Relaxed point defects in Ta4Tl2O11 (R-3c)

Each is one defect in a periodic cell, named by the atoms that it adds and removes. Nearby atoms may have rearranged, and its site needn't be the most stable one. Unless it was free, the lattice is the bulk crystal's, which may come from another functional.

N in place of one O atom (NO65Ta24Tl12, charge +1), loosely relaxed in r2SCAN:
102
Lattice="-9.4893 -5.4786 0 -9.4893 5.4786 0 -3.1631 -1.8262 -12.4359" pbc="T T T"
Tl -15.815 -5.367 -12.188
Tl -19.082 -0.07 -12.211
Tl -12.582 -0.046 -12.219
O -8.212 -3.218 -11.342
O -17.358 -1.988 -11.258
O -8.846 -0.413 -11.259
O -15.229 -0.138 -11.251
O -12.245 -5.906 -11.233
O -14.798 -2.891 -11.248
O -10.876 -2.196 -11.244
O -4.91 -2.081 -11.176
O -11.743 2.382 -11.244
O -12.646 -3.65 -9.76
O -9.488 1.825 -9.771
O -15.8 1.831 -9.588
O -10.326 -4.14 -9.367
O -16.62 -3.99 -9.35
Ta -11.873 -5.518 -9.348
O -14.226 -5.401 -9.299
Ta -8.347 -3.637 -9.326
Ta -14.634 -3.377 -9.326
Ta -17.796 -2.054 -9.334
Ta -11.418 -2.067 -9.335
Ta -5.279 -1.864 -9.273
O -19.851 -1.441 -9.349
O -13.389 -1.412 -9.343
O -7.063 -1.159 -9.279
O -17.606 -0.055 -9.326
Ta -14.806 0.04 -9.303
O -10.958 -0.049 -9.344
Ta -8.687 0.004 -9.316
O -13.287 1.211 -9.285
Ta -11.468 2.036 -9.332
O -9.408 -1.901 -9.009
O -15.799 -1.738 -8.981
O -3.241 -1.858 -8.95
O -12.12 -5.133 -7.434
O -7.913 -3.482 -7.449
O -14.187 -3.34 -7.437
O -17.995 -2.42 -7.419
O -11.611 -2.449 -7.444
O -5.384 -2.416 -7.392
O -15.222 0.346 -7.424
O -8.912 0.36 -7.42
O -11.037 2.056 -7.418
Tl -6.346 0.039 -6.454
Tl -19.025 -0.05 -6.449
Tl -12.608 0.008 -6.444
Ta -12.632 -3.662 -6.225
Ta -15.837 1.809 -6.219
Ta -9.505 1.856 -6.188
Tl -15.792 -1.823 -5.985
Tl -9.478 -1.84 -5.983
Tl -3.213 -1.841 -5.983
O -11.094 -3.911 -5.014
O -13.187 -2.161 -5.017
O -6.942 -2.212 -5.034
O -16.835 0.554 -5.001
O -10.447 0.585 -4.99
O -4.172 0.625 -5.043
O -14.298 1.558 -5.021
O -7.916 1.588 -4.993
O -10.083 3.275 -4.985
O -12.605 0.038 -3.464
O -6.355 0.016 -3.487
O -19.021 -0.113 -3.412
O -4.891 -1.856 -3.167
O -2.488 -0.434 -3.202
O -12.035 2.38 -3.207
Ta -10.62 -3.877 -3.103
O -8.73 -3.234 -3.114
O -17.112 -1.832 -3.115
Ta -13.406 -1.8 -3.119
O -11.09 -1.84 -3.098
Ta -7.131 -1.85 -3.103
O -8.72 -0.561 -3.081
O -14.946 -0.39 -3.08
Ta -17.006 0.126 -3.121
Ta -10.558 0.114 -3.097
Ta -4.374 0.248 -3.121
Ta -13.902 1.597 -3.101
Ta -7.46 1.712 -3.117
O -5.44 2.225 -3.087
Ta -10.621 3.611 -3.062
O -12.633 -3.632 -2.697
O -15.885 1.763 -2.661
O -9.464 1.871 -2.729
O -10.519 -4.257 -1.199
O -6.875 -1.507 -1.203
O -13.214 -1.341 -1.185
O -4.568 0.036 -1.155
O -17.569 0.06 -1.196
O -11.081 0.31 -1.233
O -7.182 1.187 -1.206
O -13.57 1.516 -1.124
N -10.63 3.867 -1.017
Tl -15.791 -1.821 -0.213
Tl -9.479 -1.84 -0.23
Tl -3.108 -1.789 -0.049
Ta -6.247 -0.038 -0.026
Ta -12.64 0.099 -0.009
Ta -9.61 5.395 -0.012

N in place of one O atom (NO65Ta24Tl12, charge +3), loosely relaxed in r2SCAN:
102
Lattice="-9.4893 -5.4786 0 -9.4893 5.4786 0 -3.1631 -1.8262 -12.4359" pbc="T T T"
Ta -15.735 -1.742 -12.415
Tl -15.722 1.768 -12.362
Ta -12.715 3.572 -12.406
Tl -15.82 -5.396 -12.19
Tl -19.039 -0.055 -12.216
O -8.281 -3.151 -11.37
O -17.274 -1.93 -11.26
O -11.158 -1.898 -11.34
O -8.878 -0.383 -11.258
O -14.956 -0.165 -11.287
O -11.778 2.143 -11.312
O -12.176 -5.979 -11.238
O -14.766 -2.927 -11.233
O -4.903 -2.116 -11.203
O -12.649 -3.68 -9.767
O -9.453 1.847 -9.798
O -15.805 1.786 -9.665
O -10.346 -4.09 -9.435
Ta -11.429 -2.08 -9.358
O -19.852 -1.457 -9.361
Ta -11.876 -5.523 -9.31
O -14.207 -5.43 -9.303
O -16.597 -4.007 -9.345
Ta -8.336 -3.619 -9.326
Ta -14.642 -3.389 -9.317
Ta -17.784 -2.031 -9.323
Ta -5.28 -1.873 -9.287
O -13.371 -1.434 -9.297
O -7.072 -1.191 -9.309
O -17.653 -0.043 -9.328
Ta -14.734 0.032 -9.277
O -10.922 -0.021 -9.295
Ta -8.689 0.011 -9.334
Ta -11.433 2.017 -9.342
O -13.256 1.2 -9.223
O -9.425 -1.898 -9.064
O -15.787 -1.727 -8.986
O -12.72 3.596 -8.987
O -7.897 -3.463 -7.467
O -12.089 -5.139 -7.429
O -14.182 -3.371 -7.422
O -11.618 -2.456 -7.445
O -17.979 -2.416 -7.428
O -5.389 -2.419 -7.42
O -15.209 0.361 -7.418
O -8.888 0.35 -7.416
O -11.018 2.054 -7.425
Tl -18.993 -0.042 -6.45
Tl -12.583 0.016 -6.441
Tl -6.335 0.031 -6.448
Ta -12.635 -3.645 -6.223
Ta -15.821 1.817 -6.21
Ta -9.478 1.822 -6.228
Tl -9.471 -1.87 -5.986
Tl -15.773 -1.798 -5.983
Tl -3.221 -1.848 -6.009
O -11.094 -3.951 -4.992
O -13.155 -2.157 -5.001
O -6.932 -2.208 -5.011
O -16.809 0.57 -4.995
O -10.408 0.566 -4.993
O -4.168 0.634 -5.017
O -14.287 1.59 -4.998
O -7.903 1.626 -5.002
O -10.093 3.271 -5.017
O -19.01 -0.135 -3.413
O -12.56 0.048 -3.417
O -6.382 0.049 -3.445
O -12.053 2.416 -3.264
Ta -7.418 1.796 -3.153
Ta -10.609 3.595 -3.171
Ta -10.642 -3.922 -3.107
O -8.702 -3.315 -3.073
O -14.926 -3.209 -3.082
O -11.085 -1.875 -3.094
O -17.099 -1.785 -3.124
Ta -13.383 -1.794 -3.114
Ta -7.113 -1.843 -3.09
O -4.89 -1.813 -3.112
O -8.739 -0.65 -3.101
O -14.91 -0.358 -3.052
O -2.464 -0.428 -3.116
Ta -10.515 0.06 -3.13
Ta -17.007 0.188 -3.109
Ta -4.387 0.247 -3.117
Ta -13.876 1.596 -3.087
O -9.462 1.87 -2.794
O -12.635 -3.637 -2.67
O -15.85 1.792 -2.617
O -10.543 -4.441 -1.194
O -6.932 -1.458 -1.166
O -13.106 -1.311 -1.181
O -17.53 0.047 -1.168
O -4.763 0.218 -1.171
O -10.877 0.339 -1.168
O -7.416 1.307 -1.16
O -13.468 1.546 -1.096
N -10.549 3.663 -0.982
Tl -9.48 -1.913 -0.233
Tl -15.712 -1.775 -0.218
Tl -9.451 1.899 -0.207
Ta -6.31 0 -0.003

N in place of one O atom (NO65Ta24Tl12, atomic moments summing to 0.7 μB), relaxed in r2SCAN:
102
Lattice="-9.4893 -5.4786 0 -9.4893 5.4786 0 -3.1631 -1.8262 -12.4359" pbc="T T T"
Ta -12.662 -7.293 -12.422
Tl -18.955 0.008 -12.199
Tl -12.661 -0.04 -12.195
Tl -6.345 0.008 -12.205
O -12.074 -5.832 -11.212
O -14.838 -3.079 -11.243
O -8.462 -3.037 -11.242
O -17.384 -2.08 -11.236
O -11.025 -2.101 -11.233
O -4.726 -2.045 -11.216
O -15.257 -0.375 -11.242
O -8.94 -0.33 -11.244
O -11.679 2.418 -11.219
O -12.647 -3.705 -9.693
O -6.277 -3.62 -9.699
O -9.548 1.852 -9.693
Ta -11.694 -5.503 -9.317
O -16.663 -4.068 -9.326
O -10.253 -4.067 -9.323
Ta -14.647 -3.441 -9.327
Ta -8.278 -3.44 -9.329
Ta -11.478 -2.074 -9.327
Ta -17.807 -2.024 -9.33
Ta -5.207 -1.886 -9.324
O -13.461 -1.448 -9.338
O -7.16 -1.355 -9.332
O -19.661 -1.234 -9.318
O -17.339 0.025 -9.336
Ta -14.995 -0.011 -9.336
O -11.057 -0.049 -9.332
Ta -8.692 0.029 -9.331
O -4.913 0.037 -9.312
O -13.39 1.201 -9.331
Ta -11.579 1.912 -9.333
O -12.654 3.65 -8.984
O -15.824 -1.828 -8.928
O -9.484 -1.827 -8.94
O -12.094 -5.137 -7.429
O -14.221 -3.403 -7.406
O -7.853 -3.384 -7.423
O -18.005 -2.416 -7.411
O -11.658 -2.443 -7.407
O -5.316 -2.405 -7.441
O -15.236 0.348 -7.414
O -8.946 0.356 -7.41
O -11.071 2.071 -7.443
Tl -9.476 -5.447 -6.451
Tl -12.657 -0.04 -6.46
Tl -6.339 0.028 -6.453
Ta -12.665 -3.661 -6.212
Ta -15.78 1.835 -6.229
Ta -9.517 1.833 -6.232
Tl -15.85 -1.821 -5.968
Tl -9.477 -1.835 -5.982
Tl -12.644 3.643 -5.977
O -11.105 -3.879 -5.007
O -13.255 -2.191 -5.002
O -6.844 -2.165 -5.02
O -16.809 0.634 -5.035
O -10.484 0.593 -5.021
O -4.14 0.578 -5.005
O -14.235 1.566 -5.022
O -7.953 1.594 -5.012
O -10.063 3.311 -5.021
O -9.515 -5.412 -3.512
O -12.656 -0.058 -3.482
O -6.27 -0.007 -3.491
Ta -10.666 -3.775 -3.102
O -8.644 -3.198 -3.104
O -15.138 -3.111 -3.108
Ta -13.669 -1.839 -3.115
O -10.887 -1.823 -3.107
Ta -7.152 -1.808 -3.118
O -4.637 -1.849 -3.114
O -2.353 -0.49 -3.086
O -15.074 -0.414 -3.117
O -8.652 -0.441 -3.127
Ta -4.24 0.106 -3.104
Ta -10.666 0.168 -3.118
Ta -17.022 0.306 -3.113
Ta -13.768 1.621 -3.116
Ta -7.523 1.561 -3.107
O -11.838 2.232 -3.112
Ta -10.276 3.651 -3.102
N -8.028 3.671 -3.11
O -12.667 -3.63 -2.753
O -6.286 -3.61 -2.719
O -9.505 1.778 -2.685
O -10.48 -4.236 -1.193
O -13.259 -1.489 -1.225
O -6.862 -1.467 -1.208
O -11.103 0.203 -1.2
O -17.429 0.26 -1.198
O -4.755 0.251 -1.221
O -13.639 1.218 -1.2
O -7.322 1.221 -1.186
O -10.04 4.005 -1.18
Tl -15.859 -1.811 -0.248
Tl -9.47 -1.825 -0.237
Tl -12.627 3.64 -0.239
Ta -12.662 -0.027 -0.017
Ta -6.307 0.003 -0.002

N in place of one O atom (NO65Ta24Tl12, charge +2, atomic moments summing to 0.7 μB), loosely relaxed in r2SCAN:
102
Lattice="-9.4893 -5.4786 0 -9.4893 5.4786 0 -3.1631 -1.8262 -12.4359" pbc="T T T"
Ta -15.828 -1.809 -12.416
Ta -9.483 -1.849 -12.415
Tl -9.506 -5.479 -12.167
Tl -6.339 -0.006 -12.206
Tl -12.644 -0.014 -12.147
O -12.105 -5.843 -11.253
O -8.487 -3.064 -11.236
O -14.828 -3.046 -11.238
O -17.376 -2.06 -11.231
O -11.04 -2.1 -11.232
O -4.713 -2.092 -11.241
O -8.928 -0.367 -11.235
O -15.253 -0.342 -11.221
O -11.662 2.415 -11.249
O -12.665 -3.666 -9.707
O -15.815 1.821 -9.694
O -9.494 1.827 -9.712
Ta -11.802 -5.493 -9.337
O -10.292 -4.123 -9.323
Ta -14.679 -3.484 -9.339
Ta -8.34 -3.502 -9.313
Ta -17.835 -1.987 -9.324
Ta -11.491 -2.03 -9.316
Ta -5.194 -1.978 -9.34
O -19.774 -1.354 -9.338
O -13.423 -1.367 -9.315
O -7.112 -1.339 -9.332
O -17.471 0 -9.317
Ta -14.921 -0.002 -9.321
O -11.078 -0.015 -9.323
Ta -8.643 -0.005 -9.322
O -4.791 -0.001 -9.343
O -13.407 1.31 -9.325
O -7.117 1.353 -9.326
Ta -11.499 1.986 -9.33
O -12.667 3.639 -8.964
O -15.82 -1.819 -8.947
O -9.491 -1.841 -8.939
O -12.114 -5.148 -7.418
O -14.222 -3.424 -7.419
O -7.882 -3.393 -7.416
O -11.674 -2.461 -7.399
O -17.999 -2.415 -7.423
O -5.333 -2.417 -7.428
O -15.256 0.359 -7.414
O -8.935 0.351 -7.41
O -11.048 2.082 -7.425
Tl -12.642 -0.007 -6.491
Tl -6.335 -0.004 -6.495
Tl -9.482 -5.469 -6.444
Ta -12.685 -3.691 -6.226
Ta -6.313 -3.638 -6.232
Ta -9.494 1.834 -6.234
Tl -15.82 -1.827 -6.08
Tl -9.515 -1.838 -6.012
Tl -12.655 3.627 -6.035
O -11.121 -3.956 -4.972
O -13.28 -2.2 -5.016
O -6.881 -2.163 -4.985
O -16.788 0.624 -4.986
O -10.457 0.608 -5.012
O -4.196 0.586 -4.976
O -14.251 1.604 -5.027
O -7.923 1.592 -5.014
O -10.031 3.296 -4.98
O -12.59 0.023 -3.565
O -6.296 -0.02 -3.463
O -18.84 -0.132 -3.433
Ta -10.662 -3.802 -3.105
O -8.81 -3.092 -3.131
O -15.469 -2.68 -3.139
Ta -7.259 -1.852 -3.112
O -4.627 -1.887 -3.097
O -11.153 -1.83 -3.09
Ta -13.362 -1.739 -3.127
O -2.36 -0.466 -3.111
O -8.734 -0.423 -3.101
O -14.871 -0.296 -3.119
Ta -4.275 0.02 -3.11
Ta -16.856 0.2 -3.098
Ta -10.67 0.261 -3.1
Ta -7.614 1.394 -3.102
Ta -13.822 1.609 -3.114
O -11.872 2.243 -3.118
Ta -10.451 3.666 -3.112
N -16.64 -2.01 -3.05
O -12.8 -3.643 -2.774
O -6.361 -3.617 -2.722
O -9.49 1.892 -2.739
O -4.792 0.245 -1.253
O -10.518 -4.297 -1.241
O -13.229 -1.451 -1.202
O -6.907 -1.472 -1.234
O -17.404 0.221 -1.231
O -11.101 0.264 -1.214
O -13.633 1.249 -1.198
O -7.316 1.223 -1.188
O -10.02 3.972 -1.233
Tl -9.513 -1.83 -0.202
Tl -12.652 3.64 -0.186
Tl -15.801 -1.836 -0.138
Ta -9.489 5.455 -0.005

N in place of one O atom (NO153Ta56Tl28, charge -1), loosely relaxed in r2SCAN:
238
Lattice="-3.1631 -9.1311 12.4359 -9.4893 -1.8262 -12.4359 6.3262 -7.3049 -12.4359" pbc="T T T"
O -3.165 -9.131 -21.391
Tl -3.144 -9.132 -18.394
O -0.544 -9.49 -17.481
O -4.173 -6.693 -17.453
O -4.768 -11.212 -17.449
O -3.167 -12.79 -15.922
O -6.331 -7.303 -15.918
O -0.003 -7.302 -15.928
O -2.4 -10.489 -15.554
O 1.629 -9.133 -15.551
O -2.406 -7.773 -15.551
Ta -4.028 -14.612 -15.543
O -5.554 -13.27 -15.543
Ta -4.31 -11.121 -15.545
O -4.716 -9.128 -15.544
Ta -0.874 -9.12 -15.481
Ta -4.318 -7.131 -15.545
Ta 2.005 -7.139 -15.541
Ta -7.48 -5.643 -15.544
O -5.555 -4.992 -15.547
O -6.328 -10.956 -15.168
O 0.005 -10.979 -15.212
O -3.169 -5.47 -15.174
O -3.72 -14.262 -13.639
O -1.61 -12.527 -13.646
O -4.167 -11.571 -13.64
O -6.885 -8.777 -13.637
N -0.604 -8.844 -13.597
O -4.777 -7.038 -13.639
O 1.56 -7.044 -13.649
O -7.331 -6.08 -13.638
O -1.003 -6.062 -13.645
Tl -6.33 -14.61 -12.673
Tl -3.154 -9.126 -12.682
Tl 3.153 -9.129 -12.673
Tl -6.328 -3.651 -12.671
Ta -0.033 -7.378 -12.485
Ta -3.161 -12.781 -12.437
Ta -6.326 -7.299 -12.432
Ta 6.319 -7.306 -12.435
Tl -6.321 -10.949 -12.196
Tl -0.005 -10.935 -12.209
Tl -3.161 -5.48 -12.19
O -5.772 -16.785 -11.232
O -2.166 -14.006 -11.233
O -4.722 -13.037 -11.233
O -2.606 -11.306 -11.233
O -5.344 -8.519 -11.222
O 1.009 -8.505 -11.207
O -7.893 -7.556 -11.234
O 4.765 -7.561 -11.23
O -1.566 -7.533 -11.212
O -5.776 -5.826 -11.231
O 0.565 -5.805 -11.203
O -8.494 -3.047 -11.234
O -6.328 -14.609 -9.702
O -3.166 -9.129 -9.689
O 3.163 -9.133 -9.692
O -6.331 -3.65 -9.705
Ta 0.863 -5.486 -9.358
O -3.94 -17.774 -9.328
Ta -5.466 -16.436 -9.325
O -3.942 -15.092 -9.328
Ta -2.015 -14.444 -9.327
Ta -5.178 -12.949 -9.329
Ta 1.149 -12.945 -9.327
O -7.103 -12.297 -9.329
O -0.778 -12.298 -9.319
Ta -8.627 -10.956 -9.329
O -4.783 -10.956 -9.327
Ta -2.301 -10.956 -9.328
O 1.548 -10.959 -9.314
O -7.104 -9.615 -9.322
O -0.778 -9.616 -9.32
Ta -5.176 -8.962 -9.326
Ta 1.146 -8.962 -9.33
Ta -8.339 -7.472 -9.329
Ta -2.014 -7.462 -9.327
Ta 4.312 -7.473 -9.323
O -3.942 -6.819 -9.318
O 2.397 -6.819 -9.306
O -7.948 -5.479 -9.33
Ta -5.463 -5.474 -9.316
O -1.628 -5.47 -9.306
O 4.712 -5.478 -9.324
O -10.266 -4.139 -9.325
O -3.942 -4.129 -9.33
Ta -8.341 -3.488 -9.325
Ta -2.014 -3.482 -9.323
O -3.167 -12.783 -8.955
O -6.331 -7.306 -8.951
O -0.003 -7.303 -8.937
O -5.774 -16.085 -7.421
O -7.889 -14.352 -7.424
O -1.558 -14.349 -7.422
O -5.332 -13.385 -7.423
O 1 -13.386 -7.421
O -8.934 -10.608 -7.421
O -2.608 -10.611 -7.42
O 3.719 -10.608 -7.418
O -4.722 -8.877 -7.417
O 1.608 -8.872 -7.415
O -8.494 -7.909 -7.42
O -2.164 -7.914 -7.413
O 4.17 -7.911 -7.416
O -5.768 -5.132 -7.428
O 0.549 -5.121 -7.415
O -7.887 -3.404 -7.427
O -1.566 -3.382 -7.416
O -5.324 -2.436 -7.43
Tl -6.328 -10.953 -6.455
Tl 0.001 -10.956 -6.454
Tl -9.491 -5.48 -6.46
Tl -3.164 -5.478 -6.459
Tl 3.155 -5.477 -6.461
Tl -3.167 -16.447 -6.441
Ta -6.329 -14.609 -6.217
Ta -0.004 -14.609 -6.217
Ta -9.491 -9.132 -6.218
Ta -3.163 -9.132 -6.217
Ta 3.163 -9.129 -6.216
Ta -0.001 -3.659 -6.225
Ta -6.336 -3.628 -6.199
Tl -9.494 -12.783 -5.978
Tl -3.169 -12.786 -5.98
Tl 3.162 -12.784 -5.979
Tl -6.326 -7.301 -5.986
Tl -0.001 -7.297 -5.981
Tl -3.165 -1.82 -5.977
O -1.001 -15.827 -5.019
O -4.776 -14.861 -5.02
O 1.557 -14.862 -5.016
O -6.889 -13.129 -5.017
O -0.557 -13.128 -5.015
O -10.49 -10.353 -5.014
O -4.163 -10.356 -5.013
O 2.164 -10.353 -5.012
O -7.935 -9.389 -5.014
O -1.607 -9.389 -5.012
O -10.05 -7.658 -5.014
O -3.722 -7.657 -5.013
O 2.606 -7.654 -5.012
O -7.328 -4.893 -5.028
O -1.001 -4.87 -5.012
O -4.756 -3.923 -5.026
O 1.556 -3.903 -5.013
O -0.559 -2.172 -5.012
O -6.329 -10.957 -3.483
O 0.001 -10.956 -3.48
O -3.163 -5.48 -3.48
Ta -4.316 -14.779 -3.102
Ta 2.007 -14.777 -3.108
O -2.39 -14.121 -3.116
O 3.936 -14.127 -3.109
O -11.038 -12.781 -3.107
Ta -7.192 -12.779 -3.11
O -4.711 -12.781 -3.111
Ta -0.866 -12.782 -3.109
O 1.616 -12.784 -3.108
O -8.718 -11.44 -3.109
O -2.388 -11.439 -3.111
Ta -10.645 -10.789 -3.106
Ta -4.315 -10.793 -3.108
Ta 2.012 -10.789 -3.107
Ta -7.479 -9.295 -3.108
Ta -1.151 -9.295 -3.108
O -5.55 -8.654 -3.108
O 0.776 -8.647 -3.108
O -7.876 -7.309 -3.111
Ta -4.03 -7.305 -3.108
O -1.546 -7.305 -3.108
Ta 2.301 -7.303 -3.106
O -5.554 -5.979 -3.114
O 0.773 -5.963 -3.108
Ta -7.482 -5.308 -3.119
Ta -1.153 -5.309 -3.109
Ta -4.318 -3.818 -3.119
O -2.384 -3.172 -3.111
Ta -0.868 -1.826 -3.112
O -2.387 -0.48 -3.111
O -0.002 -14.608 -2.741
O -9.492 -9.132 -2.733
O -3.163 -9.132 -2.733
O 0 -3.651 -2.733
O 2.161 -15.214 -1.203
O -6.886 -12.429 -1.204
O -0.558 -12.434 -1.204
O -11.099 -10.701 -1.202
O -4.772 -10.701 -1.203
O 1.557 -10.702 -1.202
O -7.327 -9.733 -1.203
O -0.999 -9.736 -1.203
O -3.72 -6.956 -1.203
O -1.605 -5.225 -1.202
O -4.16 -4.26 -1.21
O -0.561 -1.475 -1.204
Tl -3.162 -12.813 -0.221
Tl -6.327 -7.291 -0.237
Tl -0.001 -7.304 -0.24
Ta -6.327 -10.956 0.001
Ta -0.002 -10.96 0.001
Ta -3.167 -5.477 -0.001
Tl -0.026 -14.623 0.245
Tl -9.491 -9.133 0.238
Tl -3.163 -9.136 0.236
Tl -0.005 -3.65 0.238
O -5.329 -12.175 1.205
O 0.999 -12.177 1.202
O -7.885 -11.209 1.202
O -1.556 -11.211 1.206
O -5.77 -9.476 1.202
O 0.556 -9.48 1.203
O -2.159 -6.699 1.203
O -4.708 -5.748 1.211
O -2.609 -4.002 1.205
O -6.329 -7.302 2.736
O -0.001 -7.305 2.735
O -3.168 -12.773 2.751
O -0.774 -13.262 3.111
Ta 1.146 -12.618 3.108
Ta -8.342 -11.123 3.111
Ta -2.013 -11.123 3.11
O -3.939 -10.464 3.111
O -7.946 -9.128 3.106
Ta -5.464 -9.127 3.107
O -1.617 -9.129 3.109
O -3.938 -7.787 3.11
Ta -2.013 -7.138 3.106
O -0.777 -4.994 3.112
Ta -2.304 -3.653 3.111
O -6.329 -10.952 3.479
O -0.002 -10.955 3.483
O -3.163 -5.479 3.486
O -2.165 -11.552 5.018
O -5.77 -8.778 5.013
O -1.559 -7.05 5.015
Tl -3.165 -9.131 5.984
O -3.164 -9.129 8.953
